Relaxed structures: Pnma Ca2GeO4(101) on F-43m InSb(100)

1 cell of Ca2GeO4(101) on 4 of InSb(100), with [010] along [001]; the film is strained by +4.4% and −3.6% in the plane and +0.1% along its normal. The learned potential PET-MAD placed the film on the substrate, for up to three pairs of terminations. DFT then relaxed up to 6 Å on each side of the interface, with the rest of the substrate held and the rest of the film rigid, and the same atoms of each slab alone.

The interface (32 Ca, 16 Ge, 28 In, 64 O and 28 Sb atoms), relaxed in r2SCAN+rVV10:
168
Lattice="4.6157 4.6157 0 -9.2313 9.2313 0 0 0 53.76" pbc="T T F"
Sb -0.364 2.307 6.73
Sb -4.979 6.922 6.73
Sb 0.401 6.923 6.731
Sb -4.214 11.539 6.731
In -2.288 6.902 6.755
In -6.904 11.518 6.755
In -4.61 4.614 8.427
In 0.002 4.613 8.425
In -9.226 9.23 8.427
In -4.613 9.229 8.425
Sb -2.303 4.629 10.084
Sb 2.312 4.602 10.081
Sb -6.919 9.244 10.084
Sb -2.304 9.218 10.081
In -2.308 2.308 11.697
In 2.308 2.308 11.697
In -6.923 6.923 11.697
In -2.308 6.924 11.697
Sb 0 2.308 13.329
Sb -4.616 6.923 13.329
Sb 0 6.923 13.329
Sb -4.616 11.539 13.329
In 0 0 14.96
In -4.616 4.616 14.96
In 0 4.616 14.96
In -4.616 9.231 14.96
Sb -2.308 4.616 16.592
Sb 2.308 4.616 16.592
Sb -6.923 9.231 16.592
Sb -2.308 9.231 16.592
In -2.308 2.308 18.224
In 2.308 2.308 18.224
In -6.923 6.923 18.224
In -2.308 6.924 18.224
Sb 0 2.308 19.856
Sb -4.616 6.923 19.856
Sb 0 6.923 19.856
Sb -4.616 11.539 19.856
In 0 0 21.488
In -4.616 4.616 21.488
In 0 4.616 21.488
In -4.616 9.231 21.488
Sb 2.301 4.759 23.09
Sb -6.911 9.216 23.067
Sb -2.312 9.24 23.134
Sb -2.299 4.583 23.153
In -6.695 11.612 24.52
In -2.165 6.911 24.746
In -2.338 11.565 24.764
In -2.28 2.342 24.924
Sb 0.293 1.966 26.151
Sb -4.545 6.643 26.258
Sb -4.661 11.904 26.469
Sb -0.029 6.996 26.704
In -5.006 9.21 27.098
In 0.075 4.261 27.703
Ca 3.357 5.611 28.561
Ca -1.43 9.991 28.666
O -1.271 3.198 29.079
O -5.505 9.311 29.129
O -2.773 11.738 29.125
O 1.301 4.974 29.48
Ca -4.867 11.346 29.946
Ca -0.308 6.771 29.986
Ge -6.118 7.922 30.048
O -4.933 6.628 30.147
O -1.866 8.412 30.152
O 3.853 4.493 30.425
O 2.111 2.397 30.659
Ge -1.713 3.607 30.717
Ge 2.148 4.111 30.849
O 1.203 7.943 31.102
O -1.479 5.296 31.153
O -6.68 8.487 31.623
Ge -2.546 8.973 31.646
O -3.806 10.24 31.609
Ca 0.809 0.978 31.84
Ca -3.841 5.661 31.875
O -0.858 2.699 31.979
O 1.67 4.745 32.414
O -3.3 7.751 32.679
O -1.325 9.705 32.712
Ca -0.519 4.623 33.237
Ca 1.801 6.937 33.204
Ca -5.144 9.263 33.197
Ca -2.782 11.546 33.213
O -6.994 10.755 33.767
O -4.327 13.396 33.754
O -2.777 4.574 33.86
O -0.162 6.576 34.371
Ca 2.768 3.654 34.514
Ca -1.836 8.251 34.52
O -6.431 8.245 34.825
Ge -7.698 9.503 34.799
O -3.616 10.043 34.779
O 0.436 4.038 35.309
O 2.391 5.984 35.311
Ge -3.308 5.11 35.432
Ge 0.679 5.742 35.716
O -3.064 6.815 35.841
O -0.405 9.488 35.837
Ge -4.162 10.581 36.349
O -5.432 11.838 36.321
O -8.245 10.04 36.368
Ca -0.796 2.604 36.628
Ca -5.398 7.202 36.632
O -2.469 4.277 36.779
O 0.149 6.264 37.298
O -4.898 9.354 37.397
O -2.924 11.309 37.394
Ca -2.124 6.237 37.953
Ca 0.182 8.545 37.953
Ca -6.742 10.853 37.954
Ca -4.434 13.161 37.953
O 0.652 3.116 38.51
O 3.291 5.781 38.514
O -4.395 6.206 38.611
O -1.782 8.195 39.13
Ca 1.148 5.273 39.274
Ca -3.455 9.87 39.28
O -5.235 11.662 39.539
Ge -0.087 1.891 39.558
O -8.05 9.864 39.584
O -1.183 5.657 40.068
O 0.771 7.604 40.07
Ge -4.927 6.729 40.192
Ge -0.94 7.362 40.475
O -4.683 8.434 40.6
O -2.024 11.107 40.596
O -0.633 2.428 41.128
O 2.18 4.226 41.08
Ge -5.782 12.201 41.109
Ca -2.415 4.223 41.388
Ca -7.017 8.821 41.391
O -4.089 5.897 41.538
O -1.465 7.867 42.051
O -4.535 12.927 42.143
O -6.514 10.968 42.155
Ca 3.202 5.544 42.721
Ca -3.701 7.813 42.708
Ca -1.43 10.099 42.67
Ca 0.885 3.324 42.764
O -1.043 4.758 43.185
O 1.651 7.306 43.219
O -5.931 7.671 43.43
O -3.362 9.744 43.941
Ca -5.038 11.467 43.989
Ge -1.815 3.559 44.222
Ca -0.386 6.726 44.227
O 2.532 4.036 44.347
O -0.464 2.381 44.412
O -2.671 7.183 44.792
O -0.758 9.157 44.757
Ge -6.448 8.151 45.034
Ge -2.446 8.897 45.224
O -6.244 9.928 45.271
O -3.548 12.582 45.331
O -2.445 4.114 45.748
Ca 0.711 0.963 45.753
O 0.408 5.234 45.918
Ca -4.01 5.826 45.922
Ge 2.013 4.484 46.024
O -5.397 7.599 46.343
O 1.546 2.93 46.827
O 3.271 5.494 46.758
O -2.841 9.334 46.836
Ca -0.665 3.373 46.887
Ca -4.915 9.7 47.036

The strained slab of Pnma Ca2GeO4(101) alone (32 Ca, 16 Ge and 64 O atoms), relaxed in r2SCAN+rVV10:
112
Lattice="4.6157 4.6157 0 -9.2313 9.2313 0 0 0 32" pbc="T T F"
Ca -0.957 1.169 6.95
O -1.351 3.244 7.105
Ca -2.647 10.024 7.084
O -3.1 12.227 7.126
O -5.163 9.329 7.18
O 1.559 5.286 7.624
Ge -6.165 8.079 7.932
O -5.415 6.475 8.042
Ca -0.221 6.676 8.026
O -1.923 8.241 8.203
Ca -5.089 11.377 8.177
O 1.921 2.508 8.614
Ge -1.763 3.626 8.728
O 3.886 4.423 8.687
Ge 2.107 4.223 8.924
O -1.499 5.312 9.201
O 1.141 8.01 9.163
O -3.654 10.223 9.532
O -6.605 8.601 9.607
Ca -3.929 5.674 9.736
Ge -2.486 8.863 9.728
Ca 0.816 1.017 9.961
O -0.91 2.695 9.996
O 1.635 4.737 10.532
O -3.358 7.716 10.732
O -1.284 9.628 10.765
Ca 1.772 6.969 11.239
Ca -5.107 9.28 11.233
Ca -2.703 11.566 11.187
Ca -0.556 4.627 11.282
O -6.964 10.762 11.809
O -4.294 13.385 11.796
O -2.787 4.588 11.898
O -0.146 6.583 12.414
Ca 2.784 3.661 12.557
Ca -1.819 8.258 12.563
Ge -7.682 9.51 12.841
O -3.599 10.05 12.822
O -6.414 8.252 12.868
O 0.453 4.045 13.351
O 2.407 5.991 13.354
Ge -3.291 5.117 13.475
Ge 0.696 5.749 13.759
O -3.047 6.822 13.883
O -0.388 9.495 13.88
O -8.229 10.046 14.411
Ge -4.146 10.588 14.392
O -5.415 11.845 14.364
Ca -0.779 2.611 14.671
Ca -5.381 7.209 14.675
O -2.453 4.284 14.821
O 0.166 6.271 15.34
O -4.881 9.361 15.44
O -2.908 11.316 15.437
Ca -2.108 6.244 15.996
Ca 0.199 8.552 15.995
Ca -6.725 10.86 15.996
Ca -4.418 13.168 15.996
O 0.669 3.123 16.552
O 3.307 5.788 16.556
O -4.378 6.213 16.654
O -1.765 8.202 17.173
Ca 1.165 5.28 17.316
Ca -3.439 9.877 17.322
Ge -0.07 1.898 17.601
O -8.034 9.871 17.627
O -5.219 11.669 17.581
O -1.167 5.664 18.111
O 0.788 7.611 18.113
Ge -4.911 6.736 18.234
Ge -0.924 7.369 18.518
O -4.667 8.441 18.643
O -2.007 11.114 18.639
O 2.196 4.234 19.123
O -0.617 2.435 19.171
Ge -5.765 12.208 19.151
Ca -2.399 4.23 19.43
Ca -7 8.828 19.434
O -4.072 5.904 19.581
O -1.448 7.875 20.094
O -6.497 10.975 20.198
O -4.519 12.934 20.185
Ca -1.413 10.106 20.713
Ca 0.902 3.331 20.806
Ca 3.219 5.551 20.763
Ca -3.685 7.82 20.751
O -1.027 4.765 21.228
O 1.667 7.313 21.262
O -5.914 7.678 21.472
O -3.345 9.751 21.983
Ca -5.022 11.474 22.032
Ge -1.798 3.566 22.265
Ca -0.369 6.733 22.27
O 2.549 4.043 22.39
O -0.448 2.388 22.455
O -2.654 7.19 22.835
O -0.742 9.164 22.799
Ge -6.432 8.158 23.076
Ge -2.429 8.904 23.267
O -6.227 9.935 23.313
O -3.532 12.589 23.373
Ca 0.727 0.97 23.795
O -2.429 4.121 23.79
O 0.425 5.241 23.961
Ca -3.994 5.833 23.965
Ge 2.029 4.492 24.066
O -5.381 7.606 24.386
O 3.288 5.501 24.8
O 1.563 2.938 24.87
Ca -0.648 3.38 24.93
O -2.824 9.341 24.878
Ca -4.899 9.707 25.078

The interface (32 Ca, 16 Ge, 28 In, 64 O and 28 Sb atoms), relaxed in r2SCAN+rVV10:
168
Lattice="4.6157 4.6157 0 -9.2313 9.2313 0 0 0 56" pbc="T T F"
Sb 0.006 2.305 6.951
Sb -4.61 6.92 6.951
In 0.005 0.554 9.059
In 0.006 4.045 9.063
In -4.611 5.17 9.059
In -4.609 8.661 9.063
Sb -2.301 4.619 10.587
Sb 2.311 4.62 10.589
Sb -6.917 9.235 10.587
Sb -2.305 9.236 10.589
In -2.288 6.929 12.248
In 2.287 6.929 12.246
In -6.903 11.545 12.248
In -2.329 11.545 12.246
Sb 0 2.308 13.87
Sb -4.616 6.923 13.87
Sb 0 6.923 13.87
Sb -4.616 11.539 13.87
In 0 0 15.501
In -4.616 4.616 15.501
In 0 4.616 15.501
In -4.616 9.231 15.501
Sb -2.308 4.616 17.133
Sb 2.308 4.616 17.133
Sb -6.923 9.231 17.133
Sb -2.308 9.231 17.133
In -2.308 2.308 18.765
In 2.308 2.308 18.765
In -6.923 6.923 18.765
In -2.308 6.924 18.765
Sb 0 2.308 20.397
Sb -4.616 6.923 20.397
Sb 0 6.923 20.397
Sb -4.616 11.539 20.397
In 0 0 22.029
In -4.616 4.616 22.029
In 0 4.616 22.029
In -4.616 9.231 22.029
Sb -2.308 4.616 23.661
Sb 2.308 4.616 23.661
Sb -6.923 9.231 23.661
Sb -2.308 9.231 23.661
In 2.222 2.286 25.227
In -2.343 2.352 25.243
In -6.865 6.905 25.342
In -2.422 6.934 25.366
Sb -4.687 11.206 26.747
Sb -0.052 2.424 26.911
Sb 0.017 6.911 26.916
Sb -4.66 6.944 27.242
In 4.047 4.443 27.921
In -3.674 4.487 28.415
In 1.107 4.713 28.381
In -4.738 9.328 29.046
Sb -7.59 8.595 29.642
Sb -1.294 4.141 29.835
Ca -1.566 10.322 30.613
Ca -1.054 1.101 30.825
O 0.241 8.851 30.816
O -1.982 5.716 31.067
O -8.05 10.098 31.095
O 3.005 3.784 31.807
Ge -3.514 5.384 31.938
Ca -0.069 6.71 31.926
Ca -4.746 11.282 31.942
O -4.703 6.654 32.025
O -2.968 9.754 32.178
O 2.198 6.286 32.54
O 0.211 4.477 32.708
Ge -7.747 9.727 32.786
Ge 1.931 4.545 32.974
O -8.039 8.043 33.199
O -6.08 10.022 33.241
O -3.049 4.803 33.534
O -1.213 7.723 33.556
Ge -2.448 9.02 33.65
O 0.49 1.425 33.916
Ca -1.211 3.153 33.868
Ca -5.739 7.666 33.895
O 2.449 4.065 34.591
O -3.662 8.245 34.677
O -1.67 10.191 34.736
Ca -2.215 6.389 35.18
Ca 0.107 8.699 35.228
Ca -4.525 13.335 35.223
Ca -6.839 11.04 35.26
O -0.721 4.571 35.772
O 1.95 7.221 35.766
O -6.877 8.768 35.877
O -4.88 11.38 36.387
Ca 1.429 5.078 36.531
Ca -3.205 9.706 36.537
Ge -1.953 3.844 36.815
O -3.211 5.111 36.841
O -1.413 7.926 36.796
O 1.813 2.747 37.325
O 3.76 4.701 37.327
Ge -6.346 8.234 37.449
Ge -5.714 12.221 37.732
O -4.641 8.478 37.857
O -1.968 11.137 37.853
O 0.382 6.11 38.337
O -1.417 3.297 38.385
Ge -0.875 7.38 38.365
Ca 0.379 1.515 38.645
Ca -4.254 6.144 38.648
O -7.179 9.073 38.795
O -5.192 11.691 39.314
O -2.102 6.644 39.413
O -0.147 8.618 39.41
Ca -0.603 4.8 39.97
Ca 1.705 7.107 39.97
Ca -5.219 9.418 39.97
Ca -2.911 11.724 39.969
O 0.891 2.963 40.526
O 3.556 5.601 40.53
O -5.25 7.147 40.628
O -3.261 9.76 41.147
Ca 3.049 3.459 41.29
Ca -1.586 8.087 41.296
Ge -0.334 2.224 41.574
O -1.592 3.492 41.601
O 0.206 6.307 41.555
O -5.799 10.359 42.084
O -3.852 12.313 42.086
Ge -4.727 6.615 42.208
Ge -4.094 10.602 42.492
O -3.022 6.859 42.616
O -0.349 9.518 42.613
O 0.203 1.677 43.144
O 2.002 4.49 43.096
Ge 0.745 5.76 43.125
Ca -2.635 4.525 43.408
Ca -7.233 9.127 43.404
O -5.559 7.453 43.554
O -3.588 10.077 44.068
O -0.488 5.029 44.171
O 1.471 7.007 44.159
Ca 3.319 5.513 44.737
Ca -3.643 7.841 44.725
Ca -1.357 10.112 44.687
Ca 1.1 3.196 44.78
O -6.698 10.499 45.201
O -4.15 13.193 45.235
O -3.784 5.611 45.446
Ca 0.011 6.504 46.006
O -1.712 8.18 45.957
Ge -7.896 9.727 46.239
Ca -4.73 11.156 46.243
O 0.156 1.847 46.428
O 1.811 4.843 46.363
O -4.273 8.871 46.809
O -2.299 10.784 46.773
Ge -3.305 5.094 47.05
Ge -2.559 9.096 47.241
O -1.528 5.298 47.287
O 1.126 7.994 47.347
Ca -1.262 3.021 47.769
O -7.342 9.097 47.764
Ca -5.63 7.532 47.938
O -6.222 11.95 47.935
Ge 2.26 4.323 48.04
O -3.857 6.145 48.36
O 0.706 3.857 48.843
O 3.27 5.582 48.774
Ca 1.148 1.646 48.903
O -2.122 8.701 48.852
Ca -1.756 6.627 49.052
